Relaxed structures: P-3m1 La2O3(01-11) on P21/c TaON(100)

3 cells of La2O3(01-11) on 3 of TaON(100), with [1-213] along [011]; the film is strained by −0.2% and −4.6% in the plane and +4.4% along its normal. The learned potential PET-MAD placed the film on the substrate, for up to three pairs of terminations. DFT then relaxed up to 6 Å on each side of the interface, with the rest of the substrate held and the rest of the film rigid, and the same atoms of each slab alone.

The strained slab of P-3m1 La2O3(01-11) alone (42 La and 63 O atoms), relaxed in r2SCAN+rVV10:
105
Lattice="5.0313 5.1739 0 -10.0627 5.1739 0 0 0 33.6" pbc="T T F"
O -1.583 2.969 6.637
O -4.938 4.692 6.638
O -8.292 6.418 6.636
La -0.431 1.073 7.332
La -3.785 2.797 7.332
La -7.14 4.521 7.333
O 1.874 5.43 7.703
O -1.481 7.155 7.704
O -4.833 8.88 7.704
La 2.719 3.05 7.809
La -0.635 4.775 7.809
La -3.989 6.499 7.81
O 0.522 2.894 8.553
O -2.833 4.618 8.553
O -6.188 6.344 8.553
O -0.763 0.696 9.636
O -4.117 2.42 9.636
O -7.471 4.145 9.636
La 2.046 5.681 10.373
La -1.308 7.406 10.372
La -4.662 9.131 10.372
O 2.813 3.232 10.493
O -0.541 4.957 10.492
O -3.895 6.681 10.491
La 0.237 2.538 10.839
La -3.118 4.263 10.839
La -6.472 5.988 10.839
O -1.971 2.375 11.613
O -5.325 4.1 11.613
O -8.68 5.825 11.613
O 1.741 5.257 12.723
O -1.613 6.982 12.723
O -4.967 8.706 12.723
La 2.878 3.362 13.513
La -0.476 5.087 13.513
La -3.83 6.812 13.513
O 0.302 2.658 13.71
O -3.052 4.382 13.71
O -6.406 6.107 13.71
La -2.275 1.954 13.896
La -5.629 3.678 13.896
La -8.983 5.403 13.896
O 3.895 5.235 14.691
O 0.541 6.96 14.691
O -2.813 8.685 14.691
O 2.619 2.957 15.819
O -0.735 4.681 15.819
O -4.089 6.406 15.819
La 0.402 2.787 16.609
La -2.952 4.511 16.609
La -6.306 6.236 16.609
O -2.174 2.082 16.806
O -5.528 3.807 16.806
O -8.882 5.532 16.806
La 3.635 4.827 16.992
La 0.28 6.552 16.992
La -3.074 8.277 16.992
O 1.419 4.66 17.787
O -1.935 6.384 17.787
O -5.29 8.109 17.787
O 0.143 2.381 18.916
O -3.211 4.106 18.916
O -6.565 5.83 18.916
La -2.074 2.211 19.705
La -5.428 3.936 19.705
La -8.782 5.66 19.705
O 3.736 4.956 19.902
O 0.382 6.681 19.902
O -2.973 8.405 19.902
La 1.159 4.252 20.088
La -2.196 5.976 20.088
La -5.55 7.701 20.088
O -1.057 4.084 20.883
O -4.411 5.809 20.883
O -7.766 7.534 20.883
O -2.359 1.814 21.991
O -5.714 3.538 21.991
O -9.068 5.263 21.991
La 3.819 5.094 22.747
La 0.465 6.818 22.747
La -2.889 8.543 22.747
O 1.234 4.401 23.101
O -2.121 6.125 23.101
O -5.475 7.85 23.101
La -1.35 3.683 23.222
La -4.704 5.407 23.222
La -8.058 7.132 23.222
O -0.222 1.758 23.942
O -3.576 3.483 23.942
O -6.93 5.208 23.942
O 3.535 4.759 25.02
O 0.181 6.483 25.02
O -3.173 8.208 25.02
La 1.342 4.602 25.757
La -2.012 6.327 25.757
La -5.367 8.052 25.757
O -1.178 3.943 25.856
O -4.532 5.667 25.856
O -7.887 7.392 25.856
La -0.535 1.407 26.251
La -3.889 3.132 26.251
La -7.244 4.857 26.251
O 2.283 6.395 26.923
O -1.071 8.119 26.923
O -4.426 9.844 26.923
